Relaxed structures: GaP0.1875Sb0.8125/In0.25Al0.75P on In0.27Ga0.73As(110)

Each layer is strained to the substrate's lattice, and an alloy is one quasirandom cell.

Bulk GaP0.1875Sb0.8125, strained in its (110) plane (16 Ga, 3 P and 13 Sb atoms), relaxed in r2SCAN+rVV10:
32
Lattice="8.1586 0 0 0 11.538 0 0 0 8.6599" pbc="T T T"
P 1.968 4.319 1.147
Sb 6.142 4.3 1.12
Ga 3.919 5.646 1.112
Sb 1.986 10.068 1.127
Sb 6.183 10.062 1.135
Ga 4.086 11.525 1.097
Ga 0.108 5.789 1.228
Ga 0.003 0.158 1.254
Ga 1.924 2.929 3.113
Sb 4.059 1.449 3.219
P 0.039 1.491 3.219
Ga 6.256 2.8 3.235
Sb 4.067 7.137 3.234
P 0.032 7.152 3.215
Ga 6.267 8.523 3.229
Ga 1.912 8.553 3.236
Ga 0.032 0.187 5.234
Ga 0.025 5.904 5.239
Ga 4.053 0.032 5.392
Sb 1.993 4.269 5.396
Sb 6.175 4.303 5.358
Ga 4.069 5.76 5.414
Sb 1.986 10.062 5.352
Sb 6.174 10.082 5.36
Sb 0.026 1.408 7.598
Sb 4.045 1.471 7.603
Ga 6.16 2.947 7.57
Sb 0.02 7.105 7.584
Sb 4.055 7.172 7.613
Ga 1.987 8.722 7.571
Ga 6.168 8.688 7.593
Ga 1.981 3.059 7.763

Bulk In0.25Al0.75P, strained in its (110) plane (12 Al, 4 In and 16 P atoms), relaxed in r2SCAN+rVV10:
32
Lattice="8.1586 0 0 0 11.538 0 0 0 7.7124" pbc="T T T"
P 2.042 4.438 0.876
P 6.117 4.414 0.862
Al 4.096 5.777 0.917
Al 8.142 5.78 0.92
P 2.145 10.087 0.863
Al 4.095 11.49 0.913
In 8.142 11.47 0.909
P 6.014 10 0.954
P 4.081 1.28 2.888
In 2.059 2.873 2.903
In 6.101 2.873 2.904
P 4.182 7.122 2.902
P 8.056 7.148 2.893
In 2.055 8.592 2.916
Al 6.101 8.606 2.913
P 8.157 1.367 2.982
P 6.12 10.092 4.838
P 6.109 4.432 4.923
P 2.048 4.456 4.907
Al 4.095 5.77 4.862
Al 8.141 5.783 4.863
P 2.035 10.18 4.927
Al 4.09 11.497 4.87
Al 8.146 11.511 4.878
P 4.092 1.488 6.748
P 8.151 1.576 6.659
Al 2.052 2.918 6.735
Al 6.11 2.902 6.735
P 0.003 7.274 6.747
P 4.077 7.251 6.732
Al 2.057 8.625 6.729
Al 6.102 8.612 6.732

A superlattice of the two layers (24 Al, 32 Ga, 8 In, 38 P and 26 Sb atoms), relaxed in r2SCAN:
128
Lattice="8.1586 0 0 0 11.538 0 0 0 32.7446" pbc="T T T"
Ga 4.08 0.092 0.953
Ga 3.928 5.728 0.983
Ga 8.157 0.274 1.121
P 1.971 4.349 1.066
Sb 6.149 4.343 1.085
Ga 0.109 5.884 1.088
Sb 1.978 10.131 1.08
Sb 6.181 10.125 1.059
Sb 4.061 1.513 3.13
P 0.033 1.561 3.137
Ga 1.923 3.008 3.067
P 0.034 7.23 3.12
Sb 4.06 7.211 3.136
Ga 6.253 2.889 3.228
Ga 6.263 8.614 3.181
Ga 1.91 8.653 3.213
Ga 0.031 0.266 5.159
Ga 0.024 5.993 5.16
Ga 4.057 0.109 5.32
Sb 1.99 4.352 5.339
Sb 6.175 4.391 5.341
Ga 4.064 5.845 5.329
Sb 1.985 10.142 5.336
Sb 6.177 10.153 5.323
Sb 0.026 1.495 7.521
Sb 4.05 1.55 7.541
Sb 0.025 7.185 7.523
Sb 4.052 7.25 7.539
Ga 6.161 3.037 7.553
Ga 1.988 8.807 7.557
Ga 6.168 8.763 7.558
Ga 1.985 3.142 7.702
Ga 4.092 0.068 9.704
P 1.972 4.402 9.743
Ga 3.921 5.733 9.704
Ga 8.157 0.234 9.825
Sb 6.145 4.389 9.763
Ga 0.115 5.876 9.835
Sb 6.183 10.132 9.766
Sb 1.988 10.152 9.771
Ga 1.92 3.009 11.701
Sb 4.06 1.531 11.832
P 0.038 1.569 11.782
P 0.042 7.23 11.833
Sb 4.063 7.23 11.825
Ga 6.26 2.883 11.879
Ga 6.275 8.597 11.875
Ga 1.909 8.652 11.899
Ga 0.024 0.283 13.788
Ga 0.02 6.012 13.873
Ga 4.069 0.1 13.996
Sb 1.986 4.347 13.978
Sb 6.184 4.377 14.016
Ga 4.074 5.821 13.976
Sb 1.979 10.147 14.035
Sb 6.188 10.156 14.011
Sb 8.154 1.521 16.109
Sb 0 7.228 16.21
Sb 4.088 7.205 16.186
Sb 4.097 1.457 16.255
Ga 2.048 3.067 16.297
Ga 6.122 3.082 16.288
Ga 2.047 8.786 16.275
Ga 6.12 8.804 16.296
P 2.147 10.041 18.243
P 2.048 4.407 18.259
P 6.116 4.374 18.255
In 8.136 11.359 18.3
Al 4.103 5.681 18.363
Al 8.141 5.661 18.36
P 6.016 9.941 18.365
Al 4.105 11.369 18.377
P 4.08 1.215 20.294
In 2.058 2.788 20.251
In 6.102 2.782 20.257
P 4.182 7.053 20.307
P 8.058 7.075 20.283
In 2.055 8.503 20.262
Al 6.104 8.512 20.287
P 0.001 1.295 20.35
Al 8.142 5.7 22.246
P 6.121 10.016 22.202
Al 8.148 11.434 22.249
P 2.046 4.373 22.271
P 6.11 4.35 22.28
Al 4.093 5.686 22.252
P 2.034 10.097 22.279
Al 4.088 11.416 22.257
P 8.15 1.493 24.043
P 4.09 1.413 24.124
Al 2.048 2.839 24.107
Al 6.11 2.821 24.096
P 0.001 7.196 24.123
P 4.075 7.174 24.112
Al 2.053 8.548 24.088
Al 6.102 8.535 24.096
P 6.117 4.337 25.932
P 2.14 10.014 25.931
P 2.037 4.354 25.971
Al 4.093 5.695 26.004
Al 8.14 5.702 26.008
P 6.014 9.927 26.024
Al 4.092 11.412 25.992
In 8.14 11.402 26.025
P 4.08 1.203 27.964
In 2.057 2.791 28.011
In 6.095 2.8 27.974
P 4.182 7.042 27.986
P 8.051 7.071 27.982
In 2.054 8.508 27.974
Al 6.096 8.53 27.973
P 8.15 1.29 28.121
Al 8.14 5.683 29.945
P 6.111 10.011 29.893
Al 4.077 11.422 29.944
P 2.044 4.391 30.014
P 6.106 4.355 29.996
Al 4.09 5.695 29.952
P 2.04 10.1 29.981
Al 8.153 11.407 30.015
Al 6.125 2.753 31.74
Al 2.023 8.52 31.739
Al 6.129 8.484 31.737
P 0.017 1.483 31.816
P 4.053 1.48 31.76
P 0.02 7.179 31.805
P 4.05 7.183 31.81
Al 2.017 2.892 31.864
